Relaxed surfaces of Cs2Hg3C22 (P-1)

Miller indices refer to the conventional cell with roughly a = 8.3 Å, b = 8.3 Å, c = 12.9 Å, alpha = 87.3°, beta = 77.6°, gamma = 62.3°. A slab's termination, or an adsorbate's site, needn't be the most stable one. Unless it was free, the lattice is the bulk crystal's, which may come from another functional.

A (121) slab (132 C, 12 Cs and 18 Hg atoms), relaxed in r2SCAN with the first 62 atoms held:
162
Lattice="13.7555 0 0 -4.6346 13.8958 0 0 0 29.3747" pbc="T T F"
C 4.177 5.134 12.518
C 10.385 5.393 12.46
C 7.949 5.031 12.596
Cs 9.57 12.064 12.605
C 1.735 4.813 12.733
C 5.508 4.689 12.772
C 3.067 4.345 12.947
C -0.705 4.494 12.952
C 10.609 4.155 13.134
Hg 5.861 10.978 13.135
Hg -0.651 11.092 13.101
C 0.626 4.038 13.187
C 8.171 3.793 13.27
C 5.732 3.445 13.436
C 11.94 3.704 13.381
C 9.501 3.356 13.541
C 3.291 3.104 13.611
C 7.064 2.989 13.669
C 4.624 2.647 13.848
C 0.85 2.798 13.855
C 12.163 2.463 14.044
C 2.181 2.331 14.07
Cs 2.166 9.085 14.127
Hg 8.217 9.173 14.149
C 9.725 2.111 14.201
C 7.288 1.741 14.327
C -0.261 2.008 14.28
C 4.847 1.404 14.512
C 11.054 1.671 14.465
C 8.617 1.301 14.591
Hg 5.491 8.134 14.643
C 6.18 0.949 14.748
C 2.406 1.081 14.722
Cs -2.214 8.223 14.665
C 3.737 0.614 14.937
C -0.037 0.764 14.944
C 11.278 0.423 15.123
C 1.296 0.307 15.181
C 8.841 0.056 15.251
C 1.768 13.603 15.411
C 7.975 13.863 15.356
C 5.537 13.515 15.522
C -0.674 13.269 15.604
Hg 0.604 6.216 15.691
Hg 7.847 6.329 15.657
C 3.099 13.153 15.658
C 0.658 12.814 15.84
C -3.115 12.963 15.845
C 8.2 12.619 16.02
C -1.783 12.494 16.059
Cs 4.138 5.244 16.187
C 5.759 12.277 16.196
C 3.323 11.914 16.332
C 9.531 12.173 16.274
C 0.881 11.577 16.516
C 7.089 11.836 16.459
Cs 10.908 4.611 16.603
C 4.653 11.474 16.595
C -1.561 11.256 16.732
C 2.212 11.132 16.771
C -0.229 10.788 16.946
C 9.754 10.936 16.951
Cs 6.966 8.928 7.43
Hg 4.489 5.877 8.438
Hg 7.727 5.025 8.54
Cs -0.005 0.768 8.934
Hg 8.583 1.889 9.159
Hg 5.535 13.321 9.206
Hg 10.882 3.83 9.432
C 9.293 11.689 9.43
C -3.272 11.224 9.623
C 6.783 11.386 9.574
C 8.087 10.942 9.734
C 5.685 10.59 10.021
C 4.391 11.165 10.029
Hg -1.142 12.622 9.98
C -2.912 9.982 10.213
Cs 4.76 2.443 10.264
C 8.374 9.634 10.345
C -0.488 10.428 10.265
C 3.268 10.35 10.36
C 1.936 10.876 10.363
C 5.934 9.259 10.519
C -1.56 9.55 10.463
C 0.85 9.977 10.48
C 9.716 9.187 10.578
C 7.271 8.802 10.71
C 3.501 8.956 10.735
C 4.825 8.453 10.885
C 1.069 8.604 10.893
C -1.368 8.246 11.036
C 2.396 8.117 11.054
C 9.937 7.898 11.182
C 7.5 7.524 11.306
C -0.036 7.789 11.26
C -2.478 7.44 11.402
C 8.835 7.083 11.547
C 5.059 7.169 11.462
C 2.62 6.834 11.638
C 6.392 6.719 11.692
Cs 2.895 13.359 11.733
C 3.951 6.376 11.864
C 0.183 6.521 11.874
C 11.497 6.181 12.039
C 1.513 6.055 12.076
C 9.055 5.831 12.199
C 6.616 5.472 12.344
C -0.928 5.732 12.287
Hg 0.922 3.32 17.146
C 7.313 10.61 17.144
C -2.669 10.488 17.191
C 4.875 10.25 17.281
C 2.432 9.903 17.448
C 8.645 10.164 17.395
Hg 7.572 2.575 17.59
C -0.007 9.561 17.63
C 6.205 9.821 17.556
C 3.765 9.457 17.682
C 1.324 9.117 17.869
C -2.446 9.251 17.862
C -1.115 8.786 18.076
C 8.868 8.924 18.06
C 6.43 8.58 18.219
C 3.988 8.203 18.321
C 10.199 8.462 18.282
C 1.544 7.867 18.517
C 7.759 8.136 18.474
C 5.322 7.767 18.584
C 2.878 7.408 18.726
C -0.893 7.526 18.711
C 0.443 7.064 18.91
C 10.422 7.195 18.903
C -1.996 6.726 19.106
C 7.981 6.868 19.086
C 5.543 6.501 19.209
C 3.102 6.123 19.308
C 9.312 6.392 19.279
C 0.673 5.749 19.416
C 6.876 6.053 19.447
Cs 7.488 13.707 19.387
Cs 3.002 0.445 19.49
C 4.433 5.666 19.526
C 2.002 5.263 19.576
C -1.769 5.396 19.603
C -0.429 4.892 19.696
C 9.509 5.062 19.791
C 1.142 2.94 19.943
C 2.247 3.862 19.879
C 10.867 4.551 19.86
C 11.193 3.175 20.049
C 3.579 3.376 20.041
C -0.167 3.489 19.957
C 4.655 4.308 19.975
C 7.099 4.738 20
C 12.411 2.674 20.087
Hg 9.259 2.019 20.22
C 5.98 3.912 20.25
C 8.431 4.246 20.155
Hg 6.484 1.762 20.515
Hg 10.075 10.893 20.649
Hg 3.992 12.957 20.714
Cs 4.013 9.188 21.365

A (121) slab (220 C, 20 Cs and 30 Hg atoms), relaxed in r2SCAN with the first 62 atoms held:
270
Lattice="13.7555 0 0 -4.6346 13.8958 0 0 0 37.3719" pbc="T T F"
C 0.881 11.577 16.516
C 7.089 11.836 16.459
Cs 10.908 4.611 16.603
C 4.653 11.474 16.595
C -1.561 11.256 16.732
C 2.212 11.132 16.771
C -0.229 10.788 16.946
C 9.754 10.936 16.951
Hg 7.2 3.525 17.133
Hg 0.687 3.639 17.1
C 7.313 10.598 17.132
C -2.67 10.481 17.186
C 4.875 10.236 17.269
C 2.436 9.887 17.435
C 8.644 10.147 17.379
C 6.205 9.799 17.539
C -0.005 9.547 17.61
C 3.768 9.432 17.667
C 1.328 9.09 17.847
C -2.447 9.241 17.854
C 8.867 8.906 18.043
Cs 3.505 1.632 18.126
Hg 9.555 1.72 18.148
C -1.115 8.773 18.068
C 6.429 8.553 18.2
C 3.992 8.184 18.325
C 10.199 8.451 18.279
C 1.551 7.847 18.51
C 7.758 8.114 18.464
Hg 6.829 0.681 18.642
C 5.321 7.744 18.589
Cs 12.88 0.77 18.663
C 2.884 7.391 18.746
C -0.89 7.524 18.721
C 0.441 7.057 18.936
C 10.423 7.207 18.942
C 7.982 6.866 19.122
C 5.545 6.498 19.25
C -2 6.75 19.179
C 3.106 6.15 19.41
C 9.314 6.41 19.354
C 6.875 6.061 19.52
C 0.665 5.816 19.603
C 4.437 5.7 19.657
Hg -2.692 12.659 19.689
Hg 4.551 12.772 19.656
C 1.996 5.361 19.838
C -1.776 5.51 19.844
C 9.538 5.166 20.018
C -0.444 5.041 20.058
C 7.098 4.824 20.194
Cs 0.842 11.686 20.186
C 4.661 4.461 20.331
C 10.869 4.72 20.273
C 2.22 4.124 20.515
C 8.428 4.383 20.457
C 5.991 4.021 20.594
Cs 7.612 11.054 20.602
C -0.222 3.803 20.73
C 3.551 3.679 20.769
C 1.11 3.334 20.944
C 11.093 3.483 20.949
Cs 1.065 10.78 7.325
Cs 0.849 0.072 7.5
Cs 7.076 8.959 7.495
Hg 6.621 12.58 7.501
Hg 6.292 0.587 7.63
Hg 7.255 5.215 8.537
Hg 11 1.417 8.74
Hg 4.111 13.127 9.1
Hg 8.097 2.276 9.355
C 9.288 11.735 9.494
C -3.24 11.264 9.699
C 6.828 11.412 9.659
Hg -1.315 12.505 9.658
C 8.135 10.929 9.844
C 4.397 11.021 9.804
C 5.725 10.578 10.009
C -0.473 10.335 10.109
C 1.964 10.76 10.145
C -2.915 9.97 10.237
C 3.288 10.246 10.214
Cs 4.471 2.525 10.381
C -1.56 9.504 10.429
C 8.396 9.626 10.421
C 0.855 9.907 10.399
Hg 1.417 13.01 10.385
C 9.735 9.158 10.606
C 5.96 9.276 10.599
C 7.29 8.807 10.797
C 3.518 8.927 10.767
C 1.077 8.579 10.925
C -1.364 8.213 11.03
C 4.847 8.461 10.969
C 2.409 8.119 11.143
C 9.953 7.861 11.181
C -0.031 7.759 11.265
C 11.284 7.399 11.394
C 7.513 7.522 11.375
C 8.848 7.057 11.567
C 5.074 7.189 11.566
C 2.631 6.846 11.734
Cs 8.216 13.655 11.656
C 6.407 6.726 11.77
C 0.191 6.486 11.867
C 11.506 6.129 12
C 3.964 6.391 11.957
C 1.519 6.038 12.109
C -0.92 5.679 12.24
C 9.067 5.788 12.175
C 10.397 5.332 12.4
C 6.63 5.461 12.382
C 7.96 4.996 12.588
C 4.186 5.134 12.583
C 1.741 4.785 12.742
C 5.52 4.678 12.808
C -0.698 4.434 12.888
Cs 4.375 11.51 12.917
C 3.072 4.339 12.988
C 0.631 3.988 13.14
C 10.617 4.088 13.051
C 8.179 3.75 13.235
C 11.947 3.643 13.3
Cs -0.537 10.813 13.251
C 9.507 3.3 13.472
C 5.742 3.43 13.455
C 3.295 3.097 13.647
C 7.071 2.966 13.663
C 0.853 2.755 13.812
Hg 8.326 9.889 13.801
C 4.629 2.647 13.886
C 12.168 2.413 13.981
C 9.728 2.066 14.144
C 2.184 2.312 14.067
C -0.256 1.977 14.245
C 7.29 1.725 14.323
C 11.058 1.626 14.401
C 4.851 1.403 14.536
C 8.619 1.278 14.567
C 2.408 1.075 14.735
Hg 10.897 8.008 14.735
C 6.182 0.946 14.758
C -0.034 0.745 14.93
C 3.738 0.616 14.953
C 11.281 0.393 15.087
C 1.297 0.299 15.176
C 8.841 0.049 15.251
Hg 7.919 6.962 15.301
C 7.979 13.848 15.342
C 1.769 13.6 15.418
Hg 0.227 6.607 15.476
C 5.537 13.502 15.507
C -0.674 13.273 15.622
C 3.098 13.155 15.67
C -3.115 12.957 15.85
Cs 4.195 5.841 15.896
C 0.659 12.821 15.855
C 8.201 12.615 16.025
C -1.784 12.499 16.071
C 5.76 12.269 16.19
C 3.321 11.917 16.346
C 9.531 12.173 16.28
C 8.652 3.153 21.138
C 12.425 3.029 21.18
C 6.214 2.792 21.277
Hg -2.356 9.747 21.256
Hg 4.031 9.74 21.257
C 3.772 2.441 21.439
C 9.983 2.704 21.383
C 7.545 2.36 21.548
C 1.332 2.089 21.596
C 5.105 1.995 21.681
C 2.664 1.644 21.842
C 12.648 1.779 21.826
C 0.222 1.311 22.031
C 10.206 1.457 22.035
C 11.536 0.992 22.244
C 7.769 1.119 22.216
Hg 1.455 8.049 22.152
C 5.329 0.757 22.357
C 2.888 0.404 22.51
C 9.099 0.676 22.466
C 6.66 0.319 22.616
C 0.447 0.066 22.69
C -0.415 13.864 22.776
C -2.857 13.509 22.924
C 7.126 13.646 22.906
C 8.457 13.191 23.14
C 4.686 13.324 23.118
Cs -1.73 6.006 23.285
C 6.016 12.861 23.333
C 2.249 12.975 23.281
C -0.191 12.628 23.446
C 3.578 12.535 23.536
C -2.634 12.278 23.604
C 1.139 12.182 23.692
C 8.68 11.951 23.804
C -1.303 11.839 23.862
C -3.744 11.497 24.036
C 6.239 11.613 23.986
Hg 1.942 4.499 24.064
C 7.57 11.161 24.224
C 3.8 11.294 24.2
C 5.13 10.835 24.425
C 1.362 10.946 24.358
C -1.08 10.607 24.535
C 2.693 10.503 24.61
C 10.232 10.261 24.702
Cs 6.252 3.081 24.842
C 0.251 10.161 24.776
C -2.193 9.816 24.944
C 7.793 9.92 24.881
C 9.122 9.472 25.116
C 5.353 9.591 25.079
Hg 12.595 2.559 25.159
C 6.683 9.132 25.3
C 2.916 9.261 25.263
C 0.475 8.912 25.418
C 4.245 8.804 25.496
C -1.971 8.572 25.595
C 1.807 8.469 25.67
C -0.636 8.118 25.824
C 9.342 8.223 25.758
C 6.904 7.882 25.936
C 10.673 7.775 25.996
Cs 2.094 0.723 26.101
C 4.467 7.549 26.127
C 8.236 7.425 26.158
C 5.795 7.088 26.341
C 2.03 7.217 26.312
C 3.358 6.753 26.53
C -0.415 6.869 26.477
C 10.894 6.516 26.628
C 0.921 6.421 26.711
C 8.459 6.163 26.776
Cs 5.837 13.463 26.821
C -1.523 6.072 26.868
Hg 1.808 13.386 26.865
C 9.792 5.711 27.004
C 6.017 5.818 26.955
C 3.579 5.475 27.129
C 7.353 5.36 27.164
C 4.912 5.009 27.335
C 1.145 5.151 27.316
C 2.47 4.667 27.504
C -1.299 4.803 27.482
C 10.014 4.437 27.623
C 0.031 4.351 27.689
C 7.559 4.069 27.759
C 5.137 3.681 27.875
C 11.349 3.987 27.85
C 2.685 3.333 28.048
C 8.918 3.627 27.996
C 6.477 3.235 28.061
C 4.022 2.854 28.156
C 0.271 3.048 28.262
C 11.585 2.688 28.434
C 1.58 2.551 28.461
C 12.902 2.254 28.606
C 9.219 2.367 28.611
Cs -0.007 9.91 28.553
C 10.458 1.872 28.822
Hg 4.558 0.803 28.895
Hg 7.3 1.355 29.084
Hg -0.041 0.39 29.418
Hg -2.281 12.879 29.468
Hg 2.286 12.401 30.039
Cs 2.668 2.668 31.216
Cs 10.05 0.264 31.272
Hg -0.082 13.12 31.668

A (233) slab (220 C, 20 Cs and 30 Hg atoms), relaxed in r2SCAN with the first 98 atoms held:
270
Lattice="15.0239 0 0 6.7183 21.5013 0 0 0 28.2003" pbc="T T F"
C 17.205 15.861 12.003
Hg 6.901 4.748 12.067
C 8.68 15.165 12.139
C 10.101 15.282 12.122
C 12.94 15.53 12.117
C 14.361 15.643 12.084
C 5.838 14.945 12.221
C 19.438 14.834 12.262
Cs 10.646 3.724 12.444
C 15.174 14.523 12.436
C 16.596 14.634 12.399
Hg 14.537 3.313 12.528
C 8.072 13.938 12.541
C 10.911 14.175 12.51
C 12.331 14.297 12.502
C 6.649 13.832 12.593
C 17.407 13.506 12.727
C 18.831 13.607 12.655
Hg 4.783 2.408 12.801
C 13.144 13.177 12.849
C 14.565 13.293 12.827
C 8.882 12.829 12.922
C 10.302 12.949 12.912
Hg 7.683 1.868 13.033
C 4.619 12.485 13.007
C 6.04 12.601 12.985
C 16.8 12.272 13.107
C 12.535 11.946 13.241
C 15.377 12.171 13.179
Hg 12.953 0.964 13.306
C 6.853 11.481 13.333
C 8.273 11.603 13.324
C 11.112 11.84 13.293
Cs 1.82 0.552 13.391
C 17.612 11.144 13.435
C 4.01 11.255 13.399
C 13.346 10.833 13.613
C 14.77 10.944 13.572
C 6.244 10.248 13.718
C 9.083 10.496 13.713
C 10.504 10.613 13.695
C 17.003 9.917 13.831
C 4.823 10.135 13.75
Hg 12.283 21.03 13.768
C 15.581 9.815 13.9
Cs 16.54 20.738 13.883
C 12.737 9.607 14.018
C 4.214 8.908 14.142
C 7.054 9.14 14.099
C 8.475 9.264 14.101
C 11.314 9.497 14.058
C 2.791 8.797 14.182
C 14.971 8.589 14.301
Cs 20.731 19.168 14.318
C 10.706 8.269 14.45
C 13.549 8.487 14.369
Hg 9.964 18.876 14.433
C 5.025 7.791 14.505
C 6.445 7.908 14.488
C 9.285 8.156 14.483
C 15.783 7.461 14.628
C 17.206 7.571 14.588
C 11.518 7.149 14.802
C 12.941 7.26 14.765
Cs 13.709 17.852 14.81
C 4.416 6.564 14.908
C 7.256 6.801 14.876
C 8.676 6.923 14.868
Hg 17.6 17.441 14.894
C 15.175 6.233 15.021
C 2.994 6.459 14.959
C 13.752 6.133 15.093
C 9.488 5.803 15.215
C 10.91 5.919 15.193
Hg 7.846 16.536 15.167
C 5.227 5.455 15.288
C 6.646 5.576 15.278
C 15.987 5.111 15.373
C 2.385 5.228 15.351
Hg 10.746 15.996 15.399
C 11.722 4.797 15.545
C 13.145 4.898 15.473
C 8.88 4.572 15.608
C 3.198 4.108 15.699
C 4.618 4.229 15.69
C 7.457 4.466 15.659
Hg 16.016 15.091 15.672
C 13.956 3.771 15.801
C 15.379 3.881 15.765
Cs 4.883 14.68 15.757
C 11.114 3.57 15.938
C 9.691 3.459 15.979
C 1.167 2.761 16.116
C 2.588 2.875 16.084
C 5.428 3.123 16.079
C 6.848 3.24 16.061
Hg 8.628 13.656 16.134
C 13.348 2.543 16.197
Hg 17.04 16.919 8.191
Cs 13.097 16.606 8.475
Hg 14.418 7.172 8.706
Hg 9.115 15.529 8.73
C 2.353 5.649 8.822
C 5.392 5.784 8.839
C 6.675 5.893 8.843
Hg 10.443 8.099 8.762
Hg 12.998 9.664 8.778
Hg 13.427 12.65 8.833
C 16.004 5.553 8.914
Hg 4.872 10.402 8.881
C 3.184 4.494 8.977
C 4.628 4.595 8.978
C 7.639 4.863 8.99
C 9.111 4.923 9.028
C 11.498 5.098 9.047
C 10.226 5.877 8.987
Hg 3.606 7.61 8.964
Hg 16.18 13.965 8.972
C 12.93 5.321 9.057
Cs 5.085 14.362 9.081
C 5.476 3.46 9.198
C 6.927 3.572 9.187
C 9.705 3.634 9.165
C 11.094 3.74 9.163
C 13.827 4.205 9.198
C 15.322 4.317 9.151
C 2.568 3.243 9.273
C 7.661 2.37 9.439
C 9.073 2.427 9.413
C 11.928 2.663 9.396
C 13.329 2.865 9.416
C 1.126 3.152 9.354
C 3.399 2.097 9.544
C 4.829 2.197 9.489
C 9.892 1.306 9.705
C 11.312 1.419 9.687
C 14.152 1.738 9.681
C 15.569 1.87 9.663
C 5.619 1.047 9.797
C 7.039 1.139 9.763
Cs 9.999 11.903 9.775
C 1.361 0.739 9.943
C 2.789 0.85 9.899
C 12.129 0.326 10.023
C 13.548 0.478 10.003
C 7.847 0.011 10.101
C 9.272 0.095 10.074
C 10.307 21.218 10.226
C 11.726 21.319 10.177
Cs 16.349 10.308 10.336
C 21.079 20.867 10.341
C 7.474 20.99 10.298
C 16.808 20.493 10.431
C 18.232 20.608 10.406
C 12.534 20.196 10.538
C 13.954 20.298 10.508
C 8.282 19.865 10.641
C 9.699 19.979 10.609
C 20.467 19.631 10.721
Cs 7.176 8.273 10.783
C 16.193 19.285 10.848
C 19.046 19.509 10.774
C 14.769 19.192 10.898
C 7.671 18.631 11.024
C 10.507 18.86 10.966
C 11.923 18.977 10.954
C 6.254 18.511 11.051
C 17.009 18.188 11.238
C 18.43 18.293 11.183
C 14.157 17.983 11.333
C 5.639 17.281 11.446
C 8.482 17.509 11.375
C 9.898 17.626 11.352
C 12.735 17.876 11.368
Cs 12.423 7.253 11.526
C 19.244 17.175 11.521
C 10.708 16.515 11.736
C 14.971 16.867 11.693
C 16.394 16.973 11.658
C 6.451 16.168 11.813
C 7.872 16.278 11.766
C 12.126 16.643 11.753
C 18.627 15.959 11.933
Cs 2.604 5.44 11.951
Cs 12.925 12.965 16.249
C 11.926 2.445 16.268
C 3.403 1.761 16.447
C 7.657 2.126 16.434
C 9.077 2.236 16.388
C 14.159 1.431 16.542
C 0.557 1.538 16.507
C 4.82 1.889 16.464
C 11.309 1.229 16.679
Cs 18.129 11.151 16.675
C 2.794 0.528 16.833
C 5.631 0.778 16.848
C 7.047 0.895 16.825
C 9.889 1.123 16.755
C 1.372 0.421 16.867
C 12.123 0.111 17.017
C 13.544 0.217 16.962
C 15.993 21.395 17.149
C 10.324 20.929 17.247
C 11.74 21.045 17.234
C 14.576 21.275 17.176
C 7.478 20.713 17.302
Cs 8.353 10.131 17.418
C 18.224 20.396 17.426
C 21.077 20.621 17.352
C 16.804 20.275 17.48
C 12.548 19.926 17.592
C 13.965 20.04 17.56
C 8.293 19.607 17.692
C 9.713 19.709 17.662
C 19.039 19.298 17.794
C 20.463 19.413 17.77
Cs 14.203 8.096 17.864
C 14.773 18.916 17.902
C 16.192 19.038 17.859
C 10.521 18.587 18.023
C 11.94 18.688 17.974
C 6.257 18.309 18.126
C 7.682 18.394 18.099
C 17.005 17.926 18.197
C 18.423 18.078 18.177
C 12.74 17.554 18.301
C 14.167 17.665 18.258
Cs 5.529 6.502 18.425
C 8.49 17.265 18.438
C 9.91 17.357 18.403
C 14.983 16.534 18.538
C 16.401 16.666 18.519
C 19.241 16.985 18.514
C 5.636 17.098 18.495
C 10.699 16.207 18.711
C 12.13 16.307 18.657
C 14.402 15.252 18.847
C 17.223 15.539 18.784
C 18.624 15.741 18.805
C 6.456 15.977 18.788
C 7.868 16.035 18.761
C 12.961 15.162 18.928
C 15.23 14.087 19.049
C 16.725 14.199 19.002
C 19.458 14.664 19.037
C 5.824 14.77 19.035
C 8.602 14.832 19.014
C 10.052 14.944 19.002
Cs 10.444 4.042 19.119
C 17.623 13.083 19.143
Hg 14.372 4.44 19.228
Hg 11.922 10.794 19.236
C 5.303 12.527 19.213
C 19.054 13.307 19.154
C 6.417 13.481 19.172
C 7.89 13.541 19.211
C 10.901 13.809 19.222
C 12.345 13.91 19.223
Hg 10.656 8.002 19.319
C 14.548 12.851 19.286
Hg 2.101 5.754 19.367
Hg 17.554 8.74 19.422
Hg 5.086 10.305 19.439
C 8.854 12.511 19.357
C 10.137 12.621 19.361
C 13.176 12.756 19.378
Hg 6.414 2.875 19.47
Hg 16.134 11.233 19.494
Cs 2.432 1.798 19.725
Hg 13.513 1.485 20.009

A (114) slab (176 C, 16 Cs and 24 Hg atoms), relaxed in r2SCAN with the first 78 atoms held:
216
Lattice="8.5632 0 0 -2.2096 29.2231 0 0 0 28.3853" pbc="T T F"
C 0.347 24.195 12.095
C 1.775 24.198 12.094
C 4.63 24.215 12.077
C 6.055 24.216 12.075
Hg 1.563 0.025 12.274
C -0.32 4.97 12.42
C 2.534 4.97 12.419
C 3.962 4.978 12.412
C 6.816 4.975 12.414
Cs 5.195 19.924 12.626
Cs 1.256 10.171 12.705
C 3.939 15.045 12.668
C 6.793 15.041 12.671
C -0.343 15.054 12.66
C 2.512 15.05 12.663
C -1.793 25.125 12.911
C -0.365 25.119 12.917
C 2.489 25.117 12.919
C 3.917 25.124 12.912
Hg 7.097 0.846 13.057
C 4.675 5.897 13.237
C 6.103 5.9 13.236
C 0.396 5.879 13.256
C 1.82 5.88 13.254
C 0.373 15.987 13.47
C 1.798 15.986 13.471
C 4.654 15.979 13.477
C 6.079 15.98 13.476
Cs 1.245 20.86 13.48
Hg 3.976 1.477 13.655
C 0.349 26.014 13.767
C 1.776 26.008 13.773
C 4.631 26.018 13.762
C 6.058 26.023 13.758
C -0.318 6.795 14.087
C 2.535 6.797 14.082
C 3.962 6.8 14.08
C 6.818 6.802 14.078
Hg 6.836 11.702 14.074
Hg 3.922 11.996 14.311
C -0.34 16.901 14.303
C 2.513 16.903 14.299
C 3.94 16.896 14.307
C 6.796 16.898 14.305
C -1.79 26.912 14.613
C -0.363 26.906 14.619
C 2.49 26.898 14.628
C 3.918 26.903 14.624
Hg 6.783 22.22 14.731
Cs 0.95 2.838 14.905
C 0.396 7.712 14.914
C 1.822 7.711 14.916
C 4.679 7.718 14.909
C 6.104 7.719 14.909
C 0.375 17.818 15.131
C 1.799 17.819 15.129
C 4.655 17.798 15.15
C 6.083 17.8 15.148
Hg 3.661 22.851 15.328
C 0.351 27.801 15.468
C 1.778 27.796 15.474
C 4.632 27.796 15.473
C 6.06 27.803 15.466
C -0.317 8.647 15.722
C 2.538 8.644 15.725
C 3.965 8.656 15.715
C 6.819 8.653 15.717
Cs 0.939 13.527 15.68
Cs 5.563 3.774 15.759
C -0.339 18.727 15.966
C 2.515 18.727 15.965
C 3.942 18.722 15.972
C 6.796 18.72 15.974
Hg 0.632 23.672 16.112
C -1.79 28.723 16.291
C -0.362 28.726 16.29
C 2.494 28.705 16.31
C 3.918 28.706 16.309
Cs 3.218 0.622 5.849
Hg 5.367 7.614 6.678
Hg 1.085 7.007 7.567
Hg 7.527 8.764 7.946
Hg 3.21 8.757 7.959
C 4.747 0.317 8.449
C 0.437 0.324 8.464
C 1.751 0.299 8.475
C 6.058 0.326 8.467
Cs 5.346 15.171 8.596
C 4.683 10.295 8.744
C 6.051 10.3 8.739
Cs 1.064 15.296 8.728
Hg -1.119 18.283 8.876
Hg 3.242 18.284 8.873
C 0.4 10.108 9.02
C 1.77 10.109 9.018
Hg 0.999 27.356 9.025
C 3.962 1.289 9.148
C 2.535 1.283 9.156
C 6.825 1.301 9.152
C 8.238 1.303 9.151
C 1.724 20.104 9.45
C 6.006 20.142 9.38
C 4.677 20.151 9.366
C 3.951 11.227 9.528
C 6.782 11.231 9.524
C 0.401 20.099 9.456
C -0.331 11.177 9.602
C 2.501 11.18 9.597
Cs 5.539 26.905 9.69
C 0.396 2.259 9.92
C 1.823 2.255 9.918
C 4.675 2.257 9.916
C 6.102 2.261 9.917
C 2.487 21.198 9.947
C 3.916 21.226 9.905
C 6.77 21.211 9.928
C -0.365 21.186 9.964
C 0.368 12.196 10.304
C 1.802 12.2 10.299
C 4.652 12.212 10.279
C 6.082 12.213 10.279
C 4.627 22.286 10.538
C 6.059 22.279 10.547
C 0.347 22.25 10.587
C 1.775 22.257 10.578
C 2.538 3.183 10.731
C 3.961 3.187 10.727
C 6.818 3.193 10.725
C 8.242 3.188 10.73
C -0.345 13.173 11.068
C 2.515 13.174 11.066
C 3.94 13.174 11.063
C 6.793 13.174 11.063
C -0.37 23.257 11.306
C 2.491 23.263 11.299
C 3.913 23.273 11.288
C 6.773 23.271 11.29
Cs 5.49 8.678 11.464
C 0.394 4.079 11.572
C 1.821 4.076 11.573
C 4.676 4.09 11.559
C 6.102 4.09 11.56
Hg 2.476 28.391 11.551
C 0.372 14.112 11.863
C 1.797 14.111 11.863
C 4.655 14.115 11.857
C 6.078 14.113 11.858
C 0.398 9.587 16.522
C 1.823 9.586 16.522
C 4.681 9.584 16.527
C 6.104 9.583 16.528
C 0.374 19.622 16.812
C 1.801 19.619 16.813
C 4.656 19.608 16.826
C 6.082 19.608 16.827
Hg 6.072 24.53 16.835
Cs 5.268 15.02 16.922
C 2.565 0.441 17.079
C 3.986 0.427 17.095
C 6.845 0.425 17.097
C 8.267 0.435 17.086
C -0.32 10.524 17.32
C 2.54 10.525 17.317
C 3.965 10.523 17.322
C 6.818 10.523 17.322
C -0.343 20.515 17.654
C 2.516 20.51 17.656
C 3.94 20.505 17.661
C 6.797 20.511 17.658
C 0.42 1.441 17.808
C 1.848 1.448 17.798
C 4.7 1.419 17.838
C 6.131 1.412 17.848
C 0.393 11.498 18.087
C 1.827 11.502 18.081
C 4.676 11.485 18.106
C 6.107 11.486 18.106
C 2.56 2.512 18.422
C 8.271 2.5 18.439
C 3.988 2.487 18.457
C 6.842 2.472 18.48
C 0.372 21.442 18.467
C 1.799 21.439 18.465
C 4.657 21.437 18.468
C 6.083 21.441 18.469
Cs 3.01 26.016 18.695
C -0.306 12.518 18.788
C 2.526 12.52 18.783
C 0.471 3.594 18.936
C 1.794 3.599 18.929
C 3.976 12.467 18.861
C 6.807 12.471 18.857
C 6.081 3.547 19.02
C 4.752 3.556 19.005
C -0.34 22.415 19.229
C 2.52 22.395 19.235
C 3.933 22.397 19.233
C 6.796 22.409 19.238
C 0.425 13.589 19.368
C 1.795 13.59 19.366
Hg -1.014 25.565 19.361
Hg 3.313 5.415 19.509
Hg 7.516 5.414 19.512
C 4.707 13.398 19.647
C 6.075 13.403 19.641
Cs 1.131 8.401 19.658
Cs 5.412 8.526 19.789
C 0.444 23.399 19.91
C 1.758 23.373 19.921
C 4.7 23.372 19.918
C 6.011 23.381 19.937
Hg -1.015 14.941 20.426
Hg 3.231 14.934 20.44
Hg 1.109 16.691 20.818
Hg 5.391 16.084 21.707
Cs -1.023 23.076 22.536
